Relaxed crystal structures

Cs2LiScBr6 (R-3m), relaxed in r2SCAN+rVV10:
{"group": "R-3m", "cell": {"a": 7.594, "c": 37.716}, "sites": [["Cs", "6c", 0, 0, 0.1253], ["Cs", "6c", 0, 0, 0.2909], ["Li", "6c", 0, 0, 0.4134], ["Sc", "3a", 0, 0, 0], ["Sc", "3b", 0, 0, 0.5], ["Br", "18h", 0.1622, 0.8378, 0.4586], ["Br", "18h", 0.1638, 0.8362, 0.0404]]}

Cs2LiScBr6 (P63mc), relaxed in r2SCAN+rVV10:
{"group": "P6_3mc", "cell": {"a": 7.596, "c": 12.58}, "sites": [["Cs", "2a", 0, 0, 0.5], ["Cs", "2b", "1/3", "2/3", 0.2513], ["Li", "2b", "1/3", "2/3", 0.8839], ["Sc", "2b", "1/3", "2/3", 0.6233], ["Br", "6c", 0.1715, 0.8285, 0.7484], ["Br", "6c", 0.4976, 0.5024, 0.5031]]}

Cs3ScBr6 (P21/c), relaxed in r2SCAN+rVV10:
{"group": "P2_1/n", "cell": {"a": 7.825, "b": 8.751, "c": 11.753, "beta": 90.86}, "sites": [["Sc", "2a", 0, 0, 0], ["Cs", "2d", 0, 0, 0.5], ["Cs", "4e", 0.5352, 0.919, 0.2544], ["Br", "4e", 0.0928, 0.0292, 0.2162], ["Br", "4e", 0.7131, 0.1525, 0.0386], ["Br", "4e", 0.1493, 0.2652, 0.9497]]}

Cs2LiScBr6 (P-6m2), relaxed in r2SCAN+rVV10:
{"group": "P-6m2", "cell": {"a": 7.63, "c": 12.836}, "sites": [["Cs", "2g", 0, 0, 0.2835], ["Cs", "1e", "2/3", "1/3", 0], ["Cs", "1d", "1/3", "2/3", 0.5], ["Li", "2i", "2/3", "1/3", 0.3951], ["Sc", "2h", "1/3", "2/3", 0.14], ["Br", "3j", 0.1754, 0.8246, 0], ["Br", "6n", 0.4995, 0.5005, 0.2417], ["Br", "3k", 0.8299, 0.1701, 0.5]]}
